Relaxed surfaces of Ba4Ag3Mn2O4S4 (Ibam)

Miller indices refer to the conventional cell with roughly a = 5.8 Å, b = 11.6 Å, c = 19.6 Å. A slab's termination, or an adsorbate's site, needn't be the most stable one. Unless it was free, the lattice is the bulk crystal's, which may come from another functional.

A (001) slab (12 Ag, 16 Ba, 8 Mn, 16 O and 16 S atoms), relaxed in r2SCAN:
68
Lattice="5.8553 0 0 0 11.6906 0 0 0 35.0343" pbc="T T F"
S 4.548 10.318 6.894
Ag 0.13 8.778 7.955
Ag 3.041 8.954 8.084
Ag 0.142 0.001 8.171
S 1.581 7.486 9.355
S 1.386 1.326 9.722
S 4.361 4.403 10.005
Ba 1.431 4.394 10.642
Ba 4.303 1.444 10.768
Ba 4.438 7.301 10.875
Ba 1.466 10.204 11.026
Mn 4.344 4.348 12.443
Mn 1.384 1.451 12.601
O 2.769 2.827 12.641
O 2.827 0.03 12.718
O 5.83 0.001 12.715
O 5.842 2.827 12.673
O 0.11 5.943 12.676
O 2.875 5.927 12.695
O 0.083 8.712 12.731
O 2.926 8.724 12.723
Mn 1.495 7.301 12.79
Mn 4.389 10.211 13.009
Ba 4.319 1.516 14.518
Ba 1.414 4.344 14.467
Ba 4.419 7.198 14.592
Ba 1.467 10.277 14.651
S 4.396 10.214 15.676
S 1.488 7.304 15.784
S 1.375 1.47 15.922
S 4.32 4.356 15.917
Ag 2.973 2.708 17.509
Ag 0.062 3.089 17.525
Ag 2.807 5.812 17.509
Ag 0.046 8.555 17.519
Ag 2.99 8.936 17.504
Ag 5.736 11.658 17.519
S 4.303 7.316 19.105
S 1.393 10.202 19.113
S 4.416 1.459 19.245
S 1.468 4.369 19.352
Ba 1.491 1.354 20.438
Ba 4.394 4.432 20.377
Ba 1.392 7.362 20.51
Ba 4.343 10.19 20.562
Mn 1.462 4.366 22.019
Mn 4.423 1.456 22.239
O 5.803 0.083 22.334
O 3.011 2.867 22.298
O 5.854 2.879 22.305
O 2.903 5.847 22.313
O 5.755 5.876 22.311
O 3.038 0.098 22.352
Mn 4.312 7.297 22.428
O 2.915 8.672 22.356
O 5.697 8.673 22.388
Mn 1.417 10.194 22.586
Ba 4.394 4.359 24.003
Ba 1.51 1.456 24.154
Ba 1.376 7.29 24.26
Ba 4.36 10.24 24.387
S 1.434 10.249 25.023
S 4.315 7.172 25.306
S 4.509 1.641 25.674
Ag 0.114 3.11 26.945
Ag 3.07 5.847 26.857
Ag 3.059 2.934 27.074
S 1.621 4.474 28.135

A (001) slab (12 Ag, 16 Ba, 8 Mn, 16 O and 16 S atoms, net moment 1.9 μB), relaxed in r2SCAN with the first 34 atoms held:
68
Lattice="5.8553 0 0 0 11.6906 0 0 0 33.3456" pbc="T T F"
O 0 0 12.709
O 2.928 0 12.709
Mn 1.438 1.473 12.709
O 2.89 2.922 12.709
O 5.818 2.923 12.709
Mn 4.366 4.373 12.709
O 0 5.845 12.709
O 2.928 5.845 12.709
Mn 1.49 7.318 12.709
O 0.038 8.767 12.709
O 2.965 8.769 12.709
Mn 4.417 10.218 12.709
Ba 4.359 1.447 14.577
Ba 1.432 4.399 14.577
Ba 4.424 7.292 14.577
Ba 1.496 10.244 14.577
S 1.423 1.475 15.828
S 4.351 4.371 15.828
S 1.505 7.32 15.828
S 4.432 10.216 15.828
Ag 0 0 17.517
Ag 2.928 2.768 17.517
Ag 0 3.077 17.517
Ag 2.928 5.845 17.517
Ag 0 8.613 17.517
Ag 2.928 8.923 17.517
S 4.432 1.475 19.206
S 1.505 4.371 19.206
S 4.351 7.32 19.206
S 1.423 10.216 19.206
Ba 1.496 1.447 20.458
Ba 4.424 4.399 20.458
Ba 1.432 7.292 20.458
Ba 4.359 10.244 20.458
Ag 5.709 2.886 7.858
Ag 2.782 2.96 7.858
Ag 3.074 8.731 7.858
Ag 0.146 8.805 7.858
Ag 0 0 7.971
Ag 2.928 5.845 7.971
S 1.44 1.479 9.489
S 4.367 4.366 9.489
S 1.488 7.325 9.489
S 4.416 10.211 9.489
Ba 4.355 1.45 10.908
Ba 1.427 4.395 10.908
Ba 4.428 7.296 10.908
Ba 1.5 10.24 10.908
O 0 0 22.282
O 2.928 0 22.29
O 3.197 2.774 22.301
O 0.269 3.072 22.301
O 0 5.845 22.29
O 2.928 5.845 22.282
O 5.586 8.619 22.301
O 2.659 8.917 22.301
Mn 4.391 1.373 22.517
Mn 1.463 4.472 22.517
Mn 4.392 7.218 22.517
Mn 1.464 10.318 22.517
Ba 1.513 1.508 24.25
Ba 4.441 4.338 24.25
Ba 1.415 7.353 24.25
Ba 4.342 10.183 24.25
S 4.448 1.424 24.897
S 1.52 4.421 24.897
S 4.335 7.269 24.897
S 1.408 10.267 24.897

A (011) slab (24 Ag, 32 Ba, 16 Mn, 32 O and 32 S atoms), relaxed in r2SCAN with the first 68 atoms held:
136
Lattice="5.8553 0 0 0 22.5084 0 0 0 34.8823" pbc="T T F"
Mn 1.49 3.801 12.895
Mn 4.417 15.055 12.895
Ba 4.424 2.191 13.843
S 4.432 7.972 13.751
Ba 1.496 13.445 13.843
S 1.505 19.226 13.751
O 0.038 4.554 14.134
O 2.965 4.554 14.135
Ag 0 10.181 14.134
O 0.038 15.809 14.135
O 2.965 15.808 14.134
Ag 2.928 21.435 14.134
Ba 1.496 6.917 14.425
Ba 4.424 18.171 14.425
S 1.505 1.136 14.517
S 4.432 12.39 14.517
Mn 4.417 5.307 15.373
Mn 1.49 16.561 15.373
S 1.423 9.504 16.271
S 4.351 20.758 16.271
Ba 1.496 3.724 16.366
Ba 4.424 14.978 16.366
Ag 0 0.365 16.5
Ag 2.928 11.619 16.5
O 0 6.072 16.632
O 2.928 6.072 16.632
O 0 17.326 16.632
O 2.928 17.326 16.632
Ag 2.928 0.525 16.764
Ag 0 11.779 16.764
Ba 4.359 8.42 16.898
Ba 1.432 19.674 16.898
S 4.432 2.64 16.992
S 1.505 13.894 16.992
Mn 1.438 6.837 17.89
Mn 4.366 18.091 17.89
S 4.351 11.008 18.746
S 1.423 22.262 18.746
Ba 4.359 5.227 18.838
Ba 1.432 16.481 18.838
Ag 0 1.963 19.129
O 2.89 7.59 19.129
O 5.818 7.59 19.13
Ag 2.928 13.217 19.129
O 2.89 18.845 19.13
O 5.818 18.844 19.129
Ba 1.432 9.953 19.42
Ba 4.359 21.207 19.42
S 1.423 4.172 19.512
S 4.351 15.426 19.512
Mn 4.366 8.343 20.368
Mn 1.438 19.597 20.368
S 4.432 1.286 21.266
S 1.505 12.54 21.266
Ba 1.432 6.76 21.361
Ba 4.359 18.014 21.361
Ag 2.928 3.401 21.495
Ag 0 14.655 21.495
O 0 9.108 21.627
O 2.928 9.108 21.627
O 0 20.362 21.627
O 2.928 20.362 21.627
Ag 0 3.561 21.759
Ag 2.928 14.815 21.759
Ba 1.496 0.201 21.893
Ba 4.424 11.456 21.893
S 4.351 5.676 21.987
S 1.423 16.93 21.987
Mn 1.476 0.638 8.363
Mn 4.403 11.893 8.363
S 4.406 4.701 8.77
S 1.478 15.955 8.77
Ba 1.479 10.455 8.918
Ba 4.406 21.71 8.918
Ag 4.41 7.093 9.003
Ag 1.483 18.347 9.003
S 4.413 9.513 9.071
S 1.485 20.767 9.071
O 2.976 1.402 9.19
O 5.825 1.391 9.2
O 2.897 12.645 9.2
O 0.048 12.656 9.19
Ba 1.478 3.913 9.363
Ba 4.405 15.168 9.363
Mn 4.397 2.432 10.278
Mn 1.47 13.686 10.278
S 1.491 6.485 11.205
S 4.419 17.739 11.205
Ba 1.442 0.708 11.511
Ag 5.763 8.512 11.464
Ba 4.37 11.962 11.511
Ag 2.835 19.767 11.464
O 0.054 3.046 11.64
O 2.904 3.043 11.638
O 2.981 14.3 11.64
O 5.831 14.297 11.638
Ag 2.905 8.604 11.768
Ag 5.832 19.859 11.768
Ba 4.414 5.334 11.948
S 1.425 10.701 11.95
Ba 1.487 16.588 11.948
S 4.352 21.955 11.95
Mn 1.485 9.766 22.91
Mn 4.412 21.02 22.91
S 1.514 3.006 23.759
Ba 4.413 8.247 23.843
S 4.442 14.26 23.759
Ba 1.486 19.501 23.843
O 0.064 10.518 24.013
O 2.913 10.509 24.016
O 2.992 21.772 24.013
O 5.841 21.763 24.016
S 1.493 7.306 24.433
S 4.421 18.56 24.433
Ba 4.427 1.668 24.452
Ag 3.012 5.133 24.473
Ba 1.499 12.922 24.452
Ag 0.084 16.388 24.473
Ag 0.107 5.172 24.666
Ag 3.035 16.426 24.666
Mn 4.421 11.138 25.364
Mn 1.493 22.392 25.364
O 0.182 0.766 26.269
O 2.808 0.764 26.268
O 3.11 12.02 26.269
O 5.735 12.018 26.268
S 4.417 4.224 26.5
Ba 1.491 9.865 26.524
S 1.49 15.478 26.5
Ba 4.419 21.12 26.524
Ag 4.4 6.592 26.798
Ag 1.472 17.846 26.798
Ba 1.501 2.716 27.033
S 4.417 8.961 26.978
Ba 4.429 13.97 27.033
S 1.489 20.215 26.978

A (101) slab (24 Ag, 32 Ba, 16 Mn, 32 O and 32 S atoms), relaxed in r2SCAN with the first 50 atoms held:
136
Lattice="11.6906 0 0 0 20.1058 0 0 0 27.0029" pbc="T T F"
S 4.371 1.718 11.57
S 10.216 1.694 11.648
S 4.371 11.747 11.648
S 10.216 11.771 11.57
O 0 8.348 12.101
O 2.922 8.337 12.137
O 5.845 8.348 12.101
O 8.769 8.359 12.065
O 0 18.401 12.101
O 2.923 18.412 12.065
O 5.845 18.401 12.101
O 8.767 18.39 12.137
S 1.475 4.925 12.632
S 7.32 4.949 12.554
S 1.475 15.002 12.554
S 7.32 14.978 12.632
Ba 10.244 6.144 12.927
Ba 4.399 16.197 12.927
Ba 4.399 6.125 12.988
Ba 10.244 16.178 12.988
Ag 0 2.895 13.501
Ag 3.077 2.895 13.501
Ag 8.613 2.895 13.501
Mn 1.473 7.914 13.526
Mn 7.318 7.929 13.477
Ag 2.768 12.948 13.501
Ag 5.845 12.948 13.501
Ag 8.923 12.948 13.501
Mn 1.473 17.982 13.477
Mn 7.318 17.967 13.526
Ba 10.244 9.718 14.015
Ba 4.399 19.771 14.015
Ba 4.399 9.699 14.076
Ba 10.244 19.752 14.076
S 7.32 0.841 14.449
S 1.475 0.865 14.371
S 1.475 10.894 14.449
S 7.32 10.918 14.371
O 0 7.495 14.902
O 2.923 7.484 14.938
O 5.845 7.495 14.902
O 8.767 7.506 14.866
O 0 17.548 14.902
O 5.845 17.548 14.902
O 8.769 17.537 14.938
O 2.922 17.559 14.866
S 4.371 4.072 15.433
S 10.216 4.096 15.354
S 4.371 14.149 15.354
S 10.216 14.125 15.433
S 7.328 1.937 7.605
Ag 8.613 3.855 8.258
Ba 4.18 1.024 8.404
Ba 10.501 0.99 8.409
Ba 4.598 11.09 8.442
Mn 7.344 19.878 8.384
Mn 1.468 9.991 8.5
Ba 10.054 11.275 8.484
S 1.428 2.542 8.625
S 1.518 12.298 8.584
S 7.338 12.6 8.653
Ag 2.989 4.159 9.355
S 10.07 5.468 9.355
Ag 5.776 14.178 9.439
O 2.936 9.233 9.49
O 11.656 9.291 9.481
O 3.098 19.263 9.537
O 5.839 19.333 9.45
O 8.806 19.328 9.502
O 5.667 9.234 9.587
O 8.956 9.304 9.559
O 11.519 19.255 9.583
S 4.281 15.974 9.74
S 4.486 5.953 9.764
S 10.227 15.871 9.824
Ba 7.353 7.233 9.936
Ba 1.422 17.201 9.926
Ba 1.431 7.088 10.144
Ba 7.332 17.088 10.17
Ag 0.269 3.848 10.523
Ag 3.031 13.786 10.492
Ag 8.617 13.933 10.487
Ag 11.603 13.866 10.725
Mn 4.382 18.749 10.743
Mn 4.379 8.701 10.789
Mn 10.225 8.873 10.793
Mn 10.229 18.733 10.793
Ag 5.455 3.832 10.874
Ag 8.999 3.795 10.941
Ba 1.49 0.492 11.193
Ba 7.276 10.609 11.197
Ba 7.263 0.546 11.42
Ba 1.453 10.646 11.458
Ba 7.298 5.197 15.545
Ba 1.417 15.297 15.583
Ba 1.431 5.234 15.806
Ba 7.335 15.351 15.81
Ag 3.154 12.047 16.062
Ag 11.3 12.011 16.129
Mn 4.38 6.97 16.21
Mn 10.224 7.142 16.214
Mn 4.383 17.215 16.209
Ag 5.758 1.977 16.278
Mn 10.227 17.199 16.26
Ag 2.772 1.909 16.516
Ag 8.877 2.056 16.511
Ag 6.114 11.994 16.48
Ba 1.487 18.861 16.832
Ba 7.276 8.755 16.859
Ba 1.507 8.61 17.067
Ba 7.267 18.748 17.077
S 10.332 9.89 17.239
S 4.381 20.077 17.179
S 10.126 19.975 17.263
O 3.11 6.539 17.444
O 11.512 6.609 17.415
O 5.673 16.693 17.419
O 5.811 6.552 17.522
O 8.782 6.61 17.513
O 2.96 16.621 17.501
O 8.943 16.686 17.466
Ag 11.622 1.665 17.564
S 4.225 10.375 17.647
Ag 8.834 11.684 17.648
O 11.684 16.615 17.553
S 1.492 3.243 18.35
S 7.363 3.544 18.419
S 7.273 13.3 18.378
Ba 4.209 4.568 18.519
Mn 7.314 5.852 18.503
Ba 10.444 4.753 18.561
Ba 10.026 14.819 18.599
Ba 4.656 14.853 18.594
Mn 1.499 16.071 18.619
Ag 2.768 11.988 18.745
S 1.482 13.905 19.398

A (012) slab (24 Ag, 32 Ba, 16 Mn, 32 O and 32 S atoms), relaxed in r2SCAN with the first 54 atoms held:
136
Lattice="5.8553 0 0 0 30.2761 0 0 0 30.2377" pbc="T T F"
S 4.351 6.589 12.182
S 1.505 21.727 12.182
Ag 2.928 4.378 12.549
O 0 11.947 12.549
O 2.928 11.947 12.549
Ag 2.928 19.516 12.549
O 0 27.085 12.549
O 2.928 27.085 12.549
S 4.351 2.166 12.916
S 1.505 17.304 12.916
Ba 4.359 9.643 13.073
Ba 1.496 24.781 13.073
Mn 4.417 13.084 13.485
Mn 1.438 28.222 13.485
Ba 1.432 1.393 13.901
Ba 4.424 16.531 13.901
S 1.423 8.826 14.022
S 4.432 23.964 14.022
Ag 0 6.516 14.308
Ag 0 21.654 14.308
O 0.038 14.205 14.406
O 2.965 14.203 14.405
O 2.89 29.341 14.405
O 5.818 29.343 14.406
Ag 2.928 6.754 14.504
Ag 2.928 21.892 14.504
S 1.505 4.444 14.79
S 4.351 19.582 14.79
Ba 1.496 11.877 14.911
Ba 4.359 27.015 14.911
Mn 4.366 0.186 15.327
Mn 1.49 15.324 15.327
Ba 4.424 3.627 15.739
Ba 1.432 18.765 15.739
S 4.432 11.103 15.895
S 1.423 26.241 15.895
O 0 1.323 16.263
O 2.928 1.323 16.263
Ag 0 8.892 16.263
O 0 16.461 16.263
O 2.928 16.461 16.263
Ag 0 24.03 16.263
S 4.432 6.68 16.63
S 1.423 21.818 16.63
Ba 4.424 14.157 16.786
Ba 1.432 29.295 16.786
Mn 1.49 2.46 17.198
Mn 4.366 17.598 17.198
Ba 1.496 5.907 17.614
Ba 4.359 21.045 17.614
S 1.505 13.34 17.735
S 4.351 28.478 17.735
Ag 2.928 11.03 18.021
Ag 2.928 26.168 18.021
S 4.512 1.925 8.338
S 1.343 17.063 8.338
Ba 1.445 9.387 8.474
Ba 4.41 24.525 8.474
Ag 1.315 14.696 8.624
Ag 4.54 29.834 8.624
Mn 1.479 6.069 8.651
Mn 4.377 21.207 8.651
O 5.823 7.237 8.98
O 2.962 7.26 8.963
O 0.032 22.375 8.98
O 2.894 22.398 8.963
S 1.446 12.361 9.145
S 4.41 27.5 9.145
Ba 4.425 4.813 9.455
Ba 1.431 19.951 9.455
Ag 2.617 1.396 9.783
Ag 3.238 16.534 9.783
Mn 4.374 8.301 9.948
Mn 1.481 23.439 9.948
S 1.511 4.288 10.191
Ba 4.383 12.009 10.198
S 4.344 19.426 10.192
Ba 1.472 27.147 10.198
Ag 5.649 1.861 10.616
O 2.929 9.572 10.607
O 5.801 9.568 10.605
Ag 0.206 16.999 10.616
O 0.055 24.706 10.605
O 2.926 24.711 10.607
S 4.477 14.945 11.171
S 1.378 30.083 11.171
Ba 1.43 7.327 11.447
Ba 4.425 22.465 11.447
Mn 1.449 10.863 11.557
Mn 4.406 26.001 11.557
Ba 1.527 14.237 12.066
Ba 4.329 29.375 12.066
O 0.082 3.537 18.081
O 2.911 3.536 18.085
O 2.944 18.674 18.085
O 5.773 18.675 18.081
Ag 0.025 11.353 18.336
Ag 5.83 26.491 18.336
S 1.408 8.988 18.477
S 4.447 24.126 18.477
Ba 4.438 1.249 18.644
Ba 1.418 16.387 18.644
Mn 4.402 4.633 19.137
Mn 1.454 19.771 19.137
Ba 4.353 8.278 19.42
Ba 1.503 23.416 19.42
S 1.536 0.539 19.472
S 4.319 15.677 19.472
O 0.028 5.803 19.976
O 2.879 5.814 19.98
O 5.828 20.941 19.976
O 2.976 20.952 19.98
Ag 2.702 13.499 20.194
Ag 3.154 28.637 20.194
S 4.315 11.343 20.306
S 1.54 26.482 20.306
Ba 1.474 3.456 20.509
Ba 4.382 18.594 20.509
Mn 1.436 7.012 20.712
Mn 4.42 22.15 20.712
Ag 5.494 13.879 20.777
Ag 0.361 29.017 20.778
S 4.399 3.093 21.476
O 2.742 7.993 21.547
Ba 1.412 10.292 21.521
S 1.457 18.231 21.476
O 3.113 23.132 21.547
Ba 4.444 25.43 21.521
O 0.118 7.977 21.552
O 5.737 23.115 21.552
Ag 4.38 0.728 22.013
Ag 1.475 15.865 22.013
Ba 4.361 6.222 22.24
Ba 1.494 21.36 22.24
S 1.457 13.504 22.371
S 4.399 28.643 22.371
